Relaxed structures: P2/c NiWO4(120) on F-43m BN(110)

1 cell of NiWO4(120) on 6 of BN(110), with [001] along [1-10]; the film is strained by +4.4% and +1.1% in the plane and −2.1% along its normal. The learned potential PET-MAD placed the film on the substrate, for up to three pairs of terminations. DFT then relaxed up to 6 Å on each side of the interface, with the rest of the substrate held and the rest of the film rigid, and the same atoms of each slab alone.

The interface (66 B, 66 N, 16 Ni, 64 O and 16 W atoms), relaxed in r2SCAN+rVV10:
228
Lattice="5.1061 0 0 0 10.8317 0 0 0 48" pbc="T T F"
N 1.276 2.765 7.293
N 3.829 2.765 7.293
N 1.276 6.375 7.293
N 3.829 6.375 7.293
N 1.276 9.986 7.293
N 3.829 9.986 7.293
B 2.553 3.421 7.512
B 5.106 3.421 7.512
B 2.553 7.031 7.512
B 5.106 7.031 7.512
B 2.553 10.642 7.512
B 5.106 10.642 7.512
N 0 0.923 8.534
N 2.553 0.923 8.534
B 1.276 1.801 8.516
B 3.829 1.801 8.516
N 0 4.534 8.534
N 2.553 4.534 8.534
B 1.276 5.412 8.516
B 3.829 5.412 8.516
N 0 8.144 8.534
N 2.553 8.144 8.534
B 1.276 9.022 8.516
B 3.829 9.022 8.516
N 1.276 2.706 9.841
N 3.829 2.706 9.841
N 1.276 6.317 9.841
N 3.829 6.317 9.841
N 1.276 9.928 9.841
N 3.829 9.928 9.841
B 0 3.607 9.857
B 2.553 3.607 9.857
B 0 7.217 9.857
B 2.553 7.217 9.857
B 0 10.828 9.857
B 2.553 10.828 9.857
N 0 0.903 11.11
N 2.553 0.903 11.11
B 1.276 1.805 11.11
B 3.83 1.805 11.11
N 0 4.513 11.11
N 2.553 4.513 11.11
B 1.276 5.416 11.11
B 3.83 5.416 11.11
N 0 8.124 11.11
N 2.553 8.124 11.11
B 1.276 9.026 11.11
B 3.83 9.026 11.11
B 0 0 12.386
B 2.553 0 12.386
N 1.276 2.708 12.386
N 3.83 2.708 12.386
B 0 3.611 12.386
B 2.553 3.611 12.386
N 1.276 6.319 12.386
N 3.83 6.319 12.386
B 0 7.221 12.386
B 2.553 7.221 12.386
N 1.276 9.929 12.386
N 3.83 9.929 12.386
N 0 0.903 13.663
N 2.553 0.903 13.663
B 1.276 1.805 13.663
B 3.83 1.805 13.663
N 0 4.513 13.663
N 2.553 4.513 13.663
B 1.276 5.416 13.663
B 3.83 5.416 13.663
N 0 8.124 13.663
N 2.553 8.124 13.663
B 1.276 9.026 13.663
B 3.83 9.026 13.663
B 0 0 14.939
B 2.553 0 14.939
N 1.276 2.708 14.939
N 3.83 2.708 14.939
B 0 3.611 14.939
B 2.553 3.611 14.939
N 1.276 6.319 14.939
N 3.83 6.319 14.939
B 0 7.221 14.939
B 2.553 7.221 14.939
N 1.276 9.929 14.939
N 3.83 9.929 14.939
N 0 0.903 16.216
N 2.553 0.903 16.216
B 1.276 1.805 16.216
B 3.83 1.805 16.216
N 0 4.513 16.216
N 2.553 4.513 16.216
B 1.276 5.416 16.216
B 3.83 5.416 16.216
N 0 8.124 16.216
N 2.553 8.124 16.216
B 1.276 9.026 16.216
B 3.83 9.026 16.216
N 1.273 2.693 17.479
N 3.833 2.705 17.489
B 0.005 3.612 17.508
B 2.546 3.596 17.479
N 1.271 6.317 17.489
N 3.823 6.313 17.49
B 2.545 7.201 17.468
B 5.101 7.217 17.492
N 1.278 9.927 17.488
N 3.826 9.927 17.494
B 0.002 10.828 17.468
B 2.554 10.829 17.468
N 0 0.907 18.778
N 2.569 0.903 18.772
B 1.286 1.798 18.797
B 3.844 1.812 18.817
N 0.002 4.512 18.807
N 2.552 4.506 18.799
B 1.256 5.403 18.831
B 3.835 5.378 18.799
N 2.548 8.148 18.807
N 5.095 8.159 18.778
B 1.266 9.023 18.803
B 3.83 9.012 18.779
B 2.574 3.364 19.82
B 2.502 7.019 19.819
B 0.022 10.688 19.822
B 2.531 10.7 19.826
N 1.311 2.683 19.993
N 3.793 6.342 19.985
N 1.252 6.378 20.026
B 5.091 7.216 20.02
N 3.847 2.715 20.058
B 0.051 3.494 20.065
N 1.277 10.015 20.056
N 3.825 10.004 20.103
O 4.896 7.902 21.323
O 0.214 4.256 21.416
Ni 4.252 5.882 21.813
W 3.736 9.108 22.244
O 2.285 8.146 22.464
O 3.269 10.805 22.522
O 2.017 2.524 22.75
O 2.659 5.143 22.759
W 1.145 3.984 23.021
Ni 3.736 1.64 23.375
O 0.065 5.876 23.644
O 0.363 0.701 23.804
O 4.625 8.76 23.791
O 4.617 3.446 23.861
Ni 1.181 7.715 24.191
W 3.631 5.197 24.636
O 2.019 4.178 24.893
O 2.933 6.828 24.917
O 1.958 9.444 24.948
O 2.768 1.257 25.085
W 1.148 0.2 25.298
Ni 3.73 8.621 25.666
O 0.387 7.542 26.07
O 0.183 1.96 26.152
O 4.469 4.812 26.173
O 4.651 10.389 26.157
Ni 1.13 3.713 26.625
W 3.697 1.293 26.944
O 2.052 0.278 27.195
O 2.869 2.849 27.294
O 1.951 5.587 27.322
O 2.764 8.158 27.421
W 1.129 7.12 27.672
Ni 3.7 4.736 28.039
O 0.344 3.599 28.43
O 4.481 0.918 28.532
O 4.632 6.502 28.499
O 0.189 8.846 28.461
Ni 1.123 10.612 28.924
W 3.693 8.227 29.29
O 2.058 7.191 29.541
O 2.875 9.762 29.639
O 1.956 1.669 29.666
O 2.769 4.239 29.766
W 1.135 3.202 30.018
Ni 3.706 0.817 30.385
O 4.638 2.583 30.844
O 0.195 4.927 30.808
O 0.35 10.514 30.776
O 4.486 7.83 30.878
Ni 1.129 6.693 31.269
W 3.698 4.308 31.636
O 2.064 3.273 31.886
O 2.88 5.843 31.986
O 1.962 8.582 32.013
O 2.775 0.321 32.112
W 1.14 10.115 32.363
Ni 3.712 7.73 32.73
O 0.356 6.594 33.121
O 0.201 1.009 33.153
O 4.492 3.913 33.223
O 4.644 9.496 33.19
Ni 1.135 2.775 33.615
W 3.704 0.389 33.981
O 2.07 10.185 34.232
O 2.887 1.925 34.33
O 1.968 4.663 34.358
O 2.781 7.233 34.458
W 1.146 6.196 34.709
Ni 3.699 3.808 35.158
O 0.184 7.918 35.512
O 0.345 2.739 35.617
O 4.686 5.54 35.553
O 4.464 10.797 35.555
Ni 1.134 9.66 35.902
W 3.693 7.282 36.369
O 2.071 6.248 36.613
O 1.922 0.701 36.737
O 2.918 8.877 36.682
O 2.719 3.333 36.968
W 1.144 2.236 37.147
Ni 3.747 10.63 37.453
O 0.409 9.615 37.822
O 4.422 6.845 37.902
O 4.741 1.522 38.087
O 0.032 4.074 38.099
Ni 1.084 5.94 38.388
W 3.539 3.499 38.868
O 1.962 2.264 39.024
O 2.952 9.991 39.159
O 2.667 4.95 39.277
W 1.325 9.334 39.337
O 1.363 7.589 39.63
Ni 0.421 1.458 40.004
O 4.215 2.843 40.391
O 0.573 10.423 40.547

The strained slab of P2/c NiWO4(120) alone (16 Ni, 64 O and 16 W atoms), relaxed in r2SCAN+rVV10:
96
Lattice="5.1061 0 0 0 10.8317 0 0 0 33.6" pbc="T T F"
O 4.193 7.864 7.108
O 0.538 4.563 7.306
Ni 4.454 6.038 7.695
O 3.363 10.668 8.075
O 2.131 2.486 8.422
W 3.441 8.913 8.356
O 1.828 8.213 8.543
O 2.878 5.151 8.659
W 1.257 3.945 8.825
Ni 3.718 1.499 9.221
O 4.761 3.362 9.614
O 0.101 5.911 9.573
O 0.32 0.592 9.717
O 4.42 8.644 9.844
Ni 1.05 7.651 10.248
W 3.663 5.175 10.525
O 2.083 4.111 10.729
O 2.896 6.737 10.925
O 2.735 1.183 10.991
O 1.887 9.395 10.954
W 1.104 0.187 11.235
Ni 3.655 8.558 11.695
O 0.171 1.874 12.096
O 4.507 4.688 12.055
O 0.334 7.464 12.08
O 4.601 10.336 12.111
Ni 1.124 3.64 12.537
W 3.671 1.187 12.926
O 2.046 0.191 13.171
O 2.863 2.762 13.27
O 1.945 5.5 13.297
O 2.758 8.071 13.396
W 1.123 7.033 13.648
Ni 3.695 4.648 14.015
O 0.339 3.512 14.405
O 0.183 8.758 14.437
O 4.475 0.831 14.508
O 4.626 6.415 14.474
Ni 1.118 10.525 14.899
W 3.687 8.139 15.266
O 2.053 7.103 15.516
O 1.951 1.581 15.642
O 2.869 9.675 15.615
O 2.764 4.152 15.742
W 1.129 3.114 15.993
Ni 3.7 0.73 16.36
O 4.632 2.496 16.82
O 0.19 4.84 16.784
O 0.345 10.427 16.751
O 4.481 7.743 16.853
Ni 1.124 6.606 17.244
W 3.693 4.221 17.611
O 2.058 3.186 17.862
O 2.875 5.756 17.961
O 1.957 8.494 17.988
O 2.77 0.234 18.088
W 1.135 10.028 18.339
Ni 3.707 7.643 18.706
O 0.195 0.921 19.128
O 0.35 6.507 19.096
O 4.487 3.826 19.199
O 4.638 9.409 19.166
Ni 1.129 2.687 19.59
W 3.699 0.302 19.957
O 2.064 10.098 20.207
O 2.881 1.838 20.306
O 1.962 4.576 20.333
O 2.776 7.146 20.433
W 1.141 6.109 20.684
Ni 3.694 3.72 21.133
O 4.68 5.453 21.528
O 0.178 7.83 21.488
O 4.459 10.71 21.53
O 0.34 2.651 21.592
Ni 1.129 9.573 21.878
W 3.687 7.194 22.344
O 2.065 6.161 22.588
O 1.917 0.614 22.713
O 2.912 8.789 22.658
O 2.713 3.245 22.943
W 1.139 2.149 23.122
Ni 3.741 10.543 23.428
O 0.403 9.527 23.798
O 4.416 6.757 23.878
O 4.735 1.435 24.062
O 0.026 3.987 24.074
Ni 1.078 5.853 24.364
W 3.533 3.412 24.844
O 1.957 2.177 25
O 2.947 9.904 25.134
O 2.662 4.863 25.252
W 1.32 9.247 25.313
O 1.357 7.502 25.606
Ni 0.415 1.371 25.979
O 4.21 2.755 26.367
O 0.567 10.336 26.522
